Relaxed surfaces of GaInTa4Te4 (Pbam)

Miller indices refer to the conventional cell with roughly a = 10.8 Å, b = 20.2 Å, c = 4.8 Å. A slab's termination, or an adsorbate's site, needn't be the most stable one. Unless it was free, the lattice is the bulk crystal's, which may come from another functional.

A (110) slab (8 Ga, 8 In, 32 Ta and 32 Te atoms), relaxed in r2SCAN:
80
Lattice="4.8339 0 0 0 22.859 0 0 0 32.6638" pbc="T T F"
Te 0 5.104 7.419
Te 2.417 16.22 7.565
In 0 10.292 7.875
Te 2.417 8.035 8.243
Te 0 19.193 8.201
Te 2.417 2.389 8.846
Ta 2.417 5.26 9.021
Te 0 13.601 9.15
Ta 0 16.47 9.132
In 0 22.516 9.091
Ta 0 6.987 9.572
Ta 2.417 18.274 9.552
Ta 0 3.677 9.899
Ta 2.417 14.932 10.113
Te 2.417 20.863 10.798
Te 0 9.552 10.94
Ta 2.417 7.847 11.118
Ta 0 19.188 11.065
Ga 1.214 5.496 11.365
Ga 3.62 5.496 11.365
Ga 1.212 16.874 11.445
Ga 3.622 16.874 11.445
Ta 2.417 3.157 11.607
Te 0 1.489 11.789
Ta 0 14.561 11.842
Te 2.417 12.906 12.15
Ta 0 7.333 12.817
Ta 2.417 18.807 12.812
Ta 0 4.027 13.182
Ta 2.417 15.497 13.371
Ta 2.417 5.755 13.702
Ta 0 17.25 13.757
Te 0 20.111 13.781
Te 2.417 8.625 13.883
In 0 11.161 13.924
Te 2.417 2.979 14.469
Te 0 14.538 14.73
In 0 0.451 15.096
Te 0 5.934 15.318
Te 2.417 17.533 15.391
Te 0 10.755 17.345
Te 2.417 22.014 17.273
In 0 16.237 17.568
Te 0 2.15 17.934
Te 2.417 13.71 18.194
In 0 5.527 18.74
Te 2.417 8.064 18.781
Te 0 19.437 18.882
Ta 0 22.298 18.906
Ta 2.417 10.933 18.962
Ta 2.417 1.191 19.293
Ta 0 12.662 19.482
Ta 0 9.356 19.847
Ta 2.417 20.741 19.852
Te 2.417 3.783 20.513
Ta 0 2.127 20.822
Te 0 15.199 20.875
Ta 2.417 13.532 21.057
Ga 1.212 22.674 21.218
Ga 3.622 22.674 21.218
Ga 1.214 11.193 21.299
Ga 3.62 11.193 21.299
Ta 2.417 8.842 21.545
Ta 0 20.359 21.599
Te 0 7.136 21.724
Te 2.417 18.685 21.866
Ta 2.417 1.757 22.551
Ta 0 13.012 22.764
Ta 0 9.701 23.092
Ta 2.417 21.273 23.112
Ta 0 0.218 23.531
Te 0 3.087 23.514
Ta 2.417 11.429 23.643
In 0 17.032 23.573
Te 2.417 14.299 23.817
Te 2.417 8.654 24.421
Te 0 20.355 24.463
In 0 6.396 24.789
Te 2.417 0.469 25.099
Te 0 11.585 25.245

A (010) slab (4 Ga, 4 In, 16 Ta and 16 Te atoms), relaxed in r2SCAN:
40
Lattice="4.8339 0 0 0 11.2766 0 0 0 32.2797" pbc="T T F"
Te 0 4.111 7.445
Te 2.417 7.163 7.5
In 0 0.798 7.727
Ta 2.417 4.712 8.983
Ta 0 6.556 8.986
Te 2.417 1.897 9.625
Te 0 9.346 9.66
Ta 0 3.483 10.241
Ta 2.417 7.822 10.278
Ga 1.213 5.641 11.15
Ga 3.621 5.641 11.15
Ta 2.417 3.45 12.044
Ta 0 7.798 12.068
Te 0 1.945 12.665
Te 2.417 9.351 12.715
Ta 0 4.737 13.31
Ta 2.417 6.546 13.333
Te 2.417 4.11 14.844
Te 0 7.162 14.876
In 0 10.499 14.86
Te 0 1.523 17.403
In 0 4.86 17.42
Te 2.417 9.748 17.436
Ta 2.417 0.907 18.947
Ta 0 10.376 18.97
Te 2.417 3.713 19.565
Te 0 7.583 19.615
Ta 0 2.16 20.211
Ta 2.417 9.088 20.235
Ga 1.213 0.003 21.13
Ga 3.621 0.003 21.13
Ta 2.417 2.184 22.001
Ta 0 9.122 22.038
Te 0 3.707 22.62
Te 2.417 7.536 22.655
Ta 0 0.918 23.294
Ta 2.417 10.351 23.296
In 0 6.436 24.553
Te 2.417 1.525 24.779
Te 0 9.749 24.835

A (110) slab (8 Ga, 8 In, 32 Ta and 32 Te atoms), relaxed in r2SCAN:
80
Lattice="4.8339 0 0 0 22.859 0 0 0 36.8779" pbc="T T F"
In 0 17.216 7.777
Te 0 5.051 9.571
Te 2.417 16.134 9.562
Te 0 19.205 10.191
Te 2.417 7.968 10.435
Te 2.417 2.343 10.985
Ta 2.417 5.212 11.164
Te 0 13.622 11.23
Ta 0 16.49 11.221
In 0 22.716 11.172
Ta 2.417 18.216 11.577
Ta 0 6.974 11.679
Ta 0 3.645 12.058
Ta 2.417 14.93 12.165
Te 2.417 20.82 12.79
Te 0 9.494 13.081
Ta 0 19.166 13.092
Ta 2.417 7.841 13.291
Ga 1.212 5.493 13.501
Ga 3.622 5.493 13.501
Ga 1.214 16.866 13.52
Ga 3.62 16.866 13.52
Ta 2.417 3.131 13.744
Te 0 1.449 13.945
Ta 0 14.569 13.925
Te 2.417 12.928 14.214
Ta 2.417 18.808 14.846
Ta 0 7.328 14.967
Ta 0 3.999 15.312
Ta 2.417 15.515 15.445
Ta 0 17.271 15.819
Te 0 20.136 15.791
Ta 2.417 5.736 15.851
In 0 11.074 15.947
Te 2.417 8.6 16.064
Te 2.417 2.96 16.604
Te 0 14.554 16.802
In 0 0.432 17.262
Te 0 5.895 17.451
Te 2.417 17.574 17.451
Te 0 10.793 19.427
Te 2.417 21.973 19.427
In 0 16.257 19.616
Te 0 2.135 20.076
Te 2.417 13.729 20.274
Te 2.417 8.089 20.814
In 0 5.614 20.931
Ta 2.417 10.953 21.027
Te 0 19.411 21.087
Ta 0 22.276 21.059
Ta 2.417 1.174 21.433
Ta 0 12.689 21.566
Ta 0 9.361 21.91
Ta 2.417 20.74 22.032
Te 2.417 3.761 22.664
Te 0 15.24 22.933
Ta 0 2.119 22.953
Ta 2.417 13.557 23.134
Ga 1.212 11.196 23.376
Ga 3.622 11.196 23.376
Ga 1.214 22.681 23.357
Ga 3.62 22.681 23.357
Ta 2.417 8.847 23.587
Te 0 7.195 23.797
Ta 0 20.382 23.786
Te 2.417 18.728 24.088
Ta 2.417 1.758 24.713
Ta 0 13.044 24.82
Ta 0 9.714 25.199
Ta 2.417 21.332 25.3
Te 0 3.067 25.648
Ta 0 0.198 25.657
Ta 2.417 11.477 25.714
In 0 16.831 25.706
Te 2.417 14.346 25.893
Te 2.417 8.721 26.443
Te 0 20.342 26.687
Te 2.417 0.554 27.316
Te 0 11.638 27.307
In 0 22.332 29.101

A (100) slab (4 Ga, 4 In, 16 Ta and 16 Te atoms), relaxed in r2SCAN:
40
Lattice="4.8339 0 0 0 19.884 0 0 0 30.3325" pbc="T T F"
In 0 16.656 7.464
Te 2.417 18.508 8.447
Te 0 1.624 8.648
Ta 2.417 0.964 10.102
Ta 0 19.026 10.076
Te 0 16.162 10.544
Te 2.417 3.707 10.871
Ta 2.417 17.728 11.242
Ta 0 2.208 11.445
Ga 1.213 0 12.251
Ga 3.621 0 12.251
Ta 0 17.67 13.015
In 0 13.631 13.237
Ta 2.417 2.125 13.254
Te 2.417 16.095 13.603
Te 0 3.663 13.94
Te 2.417 11.288 14.316
Ta 0 0.815 14.442
Ta 2.417 18.861 14.376
Te 0 8.245 14.51
Te 0 18.187 15.823
Ta 0 10.757 15.89
Te 2.417 1.346 16.017
Ta 2.417 8.919 15.956
Te 0 13.605 16.393
Te 2.417 6.153 16.729
In 0 3.689 17.096
Ta 2.417 12.067 17.079
Ta 0 7.728 17.317
Ga 1.213 9.942 18.082
Ga 3.621 9.942 18.082
Ta 0 12.15 18.888
Ta 2.417 7.786 19.091
Te 2.417 13.649 19.461
Te 0 6.22 19.788
Ta 2.417 10.906 20.23
Ta 0 9.084 20.256
Te 0 11.566 21.684
Te 2.417 8.566 21.885
In 0 6.714 22.869
